Relaxed crystal structures

SrGa2GeN4 (I-42m), relaxed in r2SCAN:
{"group": "I-42m", "cell": {"a": 5.114, "c": 7.845}, "sites": [["Sr", "2a", 0, 0, 0], ["Ga", "4d", 0, 0.5, 0.25], ["Ge", "2b", 0, 0, 0.5], ["N", "8i", 0.2022, 0.2022, 0.3544]]}

SrGa2GeN4 (P3121), relaxed in r2SCAN:
{"group": "P3_121", "cell": {"a": 5.253, "c": 12.8}, "sites": [["Sr", "3b", 0.4161, 0, "5/6"], ["Ge", "3a", 0.2815, 0, "1/3"], ["Ga", "6c", 0.9338, 0.3553, 0.4127], ["N", "6c", 0.5295, 0.0488, 0.446], ["N", "6c", 0.2345, 0.3288, 0.3318]]}

SrGa2GeN4 (Ama2), relaxed in r2SCAN:
{"group": "Ama2", "cell": {"a": 8.815, "b": 9.465, "c": 5.24}, "sites": [["Sr", "4a", 0, 0, 0], ["Ge", "4b", 0.25, 0.1398, 0.4616], ["Ga", "8c", 0.1083, 0.2935, -0.045], ["N", "4b", 0.25, 0.4472, 0.8758], ["N", "4b", 0.25, 0.1501, 0.8139], ["N", "8c", 0.0842, 0.2253, 0.3033]]}

SrGa2GeN4 (P21), relaxed in r2SCAN:
{"group": "P2_1", "cell": {"a": 5.79, "b": 5.312, "c": 6.905, "beta": 90.63}, "sites": [["Sr", "2a", 0.3124, 0.49, 0.0045], ["Ge", "2a", 0.155, 0.0121, 0.2668], ["Ga", "2a", 0.1517, 0.0122, 0.7357], ["Ga", "2a", 0.3265, 0.502, 0.5031], ["N", "2a", 0.2579, 0.9637, 0.0122], ["N", "2a", 0.1437, 0.3564, 0.3001], ["N", "2a", 0.1353, 0.3723, 0.7057], ["N", "2a", 0.3444, 0.8812, 0.4909]]}

SrGa2GeN4 (P6122), relaxed in r2SCAN:
{"group": "P6_122", "cell": {"a": 5.254, "c": 26.032}, "sites": [["Sr", "6b", 0.9504, 0.4752, "1/12"], ["Ge", "6a", 0.255, 0, 0], ["Ga", "12c", 0.5314, 0.6434, 0.0351], ["N", "12c", 0.4763, 0.9646, 0.055], ["N", "12c", 0.8721, 0.6765, 0.9992]]}

SrGa2GeN4 (P31), relaxed in r2SCAN:
{"group": "P3_1", "cell": {"a": 5.278, "c": 12.719}, "sites": [["Sr", "3a", 0.405, -0.0031, 0.8333], ["Ga", "3a", 0.2883, -0.001, 0.3329], ["Ge", "3a", 0.9436, 0.3732, 0.4135], ["Ga", "3a", 0.3745, 0.9467, 0.5865], ["N", "3a", 0.5677, 0.0665, 0.4465], ["N", "3a", 0.0633, 0.5518, 0.5471], ["N", "3a", 0.2276, 0.3334, 0.3389], ["N", "3a", 0.3461, 0.247, 0.6657]]}

SrGa2GeN4 (P21), relaxed in r2SCAN:
{"group": "P2_1", "cell": {"a": 5.542, "b": 5.273, "c": 35.792, "beta": 90.06}, "sites": [["Ge", "2a", 0.0463, -0.0047, 0.0281], ["Sr", "2a", 0.4597, 0.4646, 0.0277], ["N", "2a", 0.0078, 0.3419, 0.018], ["N", "2a", 0.3731, 0.933, 0.0396], ["Ge", "2a", 0.5465, -0.0074, 0.0837], ["Sr", "2a", 0.9614, 0.4621, 0.0858], ["N", "2a", 0.5083, 0.3369, 0.095], ["N", "2a", 0.8738, 0.9292, 0.0723], ["Ge", "2a", 0.458, 0.4934, 0.1408], ["Sr", "2a", 0.0475, 0.9626, 0.1406], ["N", "2a", 0.4839, 0.8358, 0.1288], ["N", "2a", 0.1374, 0.4232, 0.1556], ["Ge", "2a", 0.9537, 0.5, 0.1986], ["Sr", "2a", 0.5573, 0.9722, 0.1954], ["N", "2a", 0.9918, 0.844, 0.2081], ["N", "2a", 0.6388, 0.4361, 0.1838], ["Ge", "2a", 0.0688, -0.0049, 0.2535], ["Sr", "2a", 0.4356, 0.4757, 0.2488], ["N", "2a", -0.0148, 0.3433, 0.2473], ["N", "2a", 0.3937, 0.9568, 0.2581], ["Ga", "2a", 0.5748, 0.0126, 0.3025], ["Ga", "2a", 0.9113, 0.4976, 0.2999], ["N", "2a", 0.6019, 0.3714, 0.3076], ["N", "2a", 0.9126, 0.8743, 0.2976], ["Ga", "2a", 0.0843, 0.0022, 0.344], ["Ga", "2a", 0.4215, 0.5039, 0.3472], ["N", "2a", 0.0912, 0.3766, 0.3435], ["N", "2a", 0.4133, 0.8752, 0.3462], ["Ga", "2a", 0.583, 0.0045, 0.3898], ["Ga", "2a", 0.917, 0.5009, 0.3886], ["N", "2a", 0.5866, 0.3767, 0.3914], ["N", "2a", 0.9155, 0.8769, 0.3882], ["Ga", "2a", 0.0835, 0.0023, 0.4331], ["Ga", "2a", 0.4168, 0.5035, 0.4345], ["N", "2a", 0.0846, 0.3773, 0.4333], ["N", "2a", 0.4151, 0.877, 0.4338], ["Ga", "2a", 0.5835, 0.0034, 0.4778], ["Ga", "2a", 0.9165, 0.5024, 0.4778], ["N", "2a", 0.585, 0.3769, 0.4785], ["N", "2a", 0.9158, 0.8773, 0.4776]]}

SrGa2GeN4 (Pc), relaxed in r2SCAN:
{"group": "Pc", "cell": {"a": 5.31, "b": 35.922, "c": 5.485, "beta": 90.23}, "sites": [["Ge", "2a", 0, 0.0278, 0.547], ["Sr", "2a", 0.4688, 0.0288, 0.9608], ["N", "2a", 0.3433, 0.0382, 0.5055], ["N", "2a", 0.9374, 0.0167, 0.8776], ["Ge", "2a", 0.4996, 0.0837, 0.4533], ["Sr", "2a", 0.9659, 0.0848, 0.0407], ["N", "2a", 0.8442, 0.0737, 0.4915], ["N", "2a", 0.4362, 0.096, 0.1249], ["Ge", "2a", 0.4898, 0.14, 0.95], ["Sr", "2a", 0.97, 0.1418, 0.5503], ["N", "2a", 0.8271, 0.154, 0.9942], ["N", "2a", 0.431, 0.127, 0.6254], ["Ge", "2a", -0.0021, 0.1993, 0.0523], ["Sr", "2a", 0.4749, 0.1927, 0.4358], ["N", "2a", 0.3247, 0.1848, -0.0072], ["N", "2a", 0.9365, 0.2088, 0.3829], ["Ge", "2a", 0.031, 0.253, 0.5407], ["Sr", "2a", 0.4947, 0.2495, 0.9392], ["N", "2a", 0.371, 0.2565, 0.5072], ["N", "2a", 0.9657, 0.2478, 0.8857], ["Ga", "2a", 0.0177, 0.3004, 0.068], ["Ga", "2a", 0.5, 0.3026, 0.4035], ["N", "2a", 0.368, 0.3083, 0.0834], ["N", "2a", 0.8786, 0.2973, 0.4052], ["Ga", "2a", 0.009, 0.3442, 0.5672], ["Ga", "2a", 0.504, 0.3474, 0.9025], ["N", "2a", 0.3793, 0.3466, 0.5716], ["N", "2a", 0.8765, 0.3436, 0.899], ["Ga", "2a", 0.0087, 0.3889, 0.0646], ["Ga", "2a", 0.5054, 0.3899, 0.3982], ["N", "2a", 0.3794, 0.3917, 0.066], ["N", "2a", 0.8796, 0.3882, 0.3984], ["Ga", "2a", 0.0074, 0.4332, 0.5636], ["Ga", "2a", 0.507, 0.4347, 0.8971], ["N", "2a", 0.3797, 0.434, 0.564], ["N", "2a", 0.8801, 0.4333, 0.8973], ["Ga", "2a", 0.0076, 0.4779, 0.0631], ["Ga", "2a", 0.5068, 0.4777, 0.3965], ["N", "2a", 0.3798, 0.4785, 0.0634], ["N", "2a", 0.88, 0.4776, 0.3968]]}

SrGa2GeN4 (Cc), relaxed in r2SCAN:
{"group": "Ia", "cell": {"a": 5.261, "b": 71.757, "c": 5.511, "beta": 88.72}, "sites": [["Ge", "4a", 0.9861, 0.0139, 0.9612], ["Sr", "4a", 0.477, 0.0141, 0.4638], ["N", "4a", 0.3249, 0.0088, 0.0284], ["N", "4a", 0.9181, 0.0195, 0.6358], ["Ge", "4a", 0.9833, 0.0416, 0.4632], ["Sr", "4a", 0.4749, 0.0423, 0.9612], ["N", "4a", 0.3227, 0.0472, 0.5155], ["N", "4a", 0.9089, 0.0359, 0.1371], ["Ge", "4a", 0.4855, 0.0699, 0.4634], ["Sr", "4a", 0.9738, 0.0703, 0.9979], ["N", "4a", 0.818, 0.0637, 0.5439], ["N", "4a", 0.4275, 0.0773, 0.1387], ["Ge", "4a", 0.495, 0.0991, 0.95], ["Sr", "4a", 0.9604, 0.0972, 0.524], ["N", "4a", 0.8403, 0.104, 0.9774], ["N", "4a", 0.4117, 0.0915, 0.6405], ["Ge", "4a", 0.9881, 0.1267, 0.0577], ["Sr", "4a", 0.4641, 0.1242, 0.4349], ["N", "4a", 0.34, 0.1236, 0.9806], ["N", "4a", 0.9452, 0.1292, 0.3853], ["Ga", "4a", 0.0037, 0.1513, 0.5651], ["Ga", "4a", 0.4905, 0.1499, 0.9046], ["N", "4a", 0.363, 0.1537, 0.5952], ["N", "4a", 0.867, 0.1488, 0.9055], ["Ga", "4a", -0.0048, 0.172, 0.075], ["Ga", "4a", 0.4963, 0.1736, 0.4134], ["N", "4a", 0.3695, 0.1717, 0.0838], ["N", "4a", 0.8681, 0.1732, 0.4068], ["Ga", "4a", -0.0028, 0.1951, 0.5739], ["Ga", "4a", 0.4939, 0.1942, 0.9086], ["N", "4a", 0.3696, 0.1957, 0.5789], ["N", "4a", 0.8696, 0.194, 0.9089], ["Ga", "4a", -0.0045, 0.2165, 0.0743], ["Ga", "4a", 0.4962, 0.2174, 0.4082], ["N", "4a", 0.3701, 0.2164, 0.077], ["N", "4a", 0.8702, 0.2171, 0.4088], ["Ga", "4a", -0.0039, 0.2392, 0.5742], ["Ga", "4a", 0.4956, 0.2386, 0.9077], ["N", "4a", 0.37, 0.2394, 0.5767], ["N", "4a", 0.8701, 0.2386, 0.909]]}

SrGa2GeN4 (Cmc21), relaxed in r2SCAN:
{"group": "Cmc2_1", "cell": {"a": 3.218, "b": 24.294, "c": 5.324}, "sites": [["Ga", "4a", 0, 0.0394, 0], ["N", "4a", 0, 0.0347, 0.371], ["Ga", "4a", 0.5, 0.0745, 0.4902], ["N", "4a", 0.5, 0.0785, 0.8683], ["Ge", "4a", 0.5, 0.1507, 0.0122], ["N", "4a", 0.5, 0.1445, 0.3498], ["N", "4a", 0, 0.193, 0.9326], ["Sr", "4a", 0, 0.2113, 0.4674]]}

SrGa2GeN4 (Pca21), relaxed in r2SCAN:
{"group": "Pca2_1", "cell": {"a": 5.563, "b": 28.937, "c": 5.221}, "sites": [["Sr", "4a", 0.0235, 0.0995, 0], ["Sr", "4a", 0.0272, 0.8192, 0.0031], ["Ga", "4a", 0.0784, 0.6913, 0.0524], ["Ga", "4a", 0.0844, 0.3623, 0.0581], ["Ga", "4a", 0.084, 0.4723, 0.059], ["Ga", "4a", 0.0839, 0.5816, 0.0589], ["Ge", "4a", 0.0758, 0.9703, 0.9672], ["Ge", "4a", 0.0842, 0.2513, 0.0486], ["N", "4a", 0.0058, 0.8083, 0.496], ["N", "4a", 0.0064, 0.9095, 0.0011], ["N", "4a", 0.0841, 0.3644, 0.4341], ["N", "4a", 0.0845, 0.4731, 0.4349], ["N", "4a", 0.0844, 0.5827, 0.4349], ["N", "4a", 0.088, 0.6939, 0.4314], ["N", "4a", 0.1121, 0.2616, 0.404], ["N", "4a", 0.1216, 0.9847, 0.6136]]}
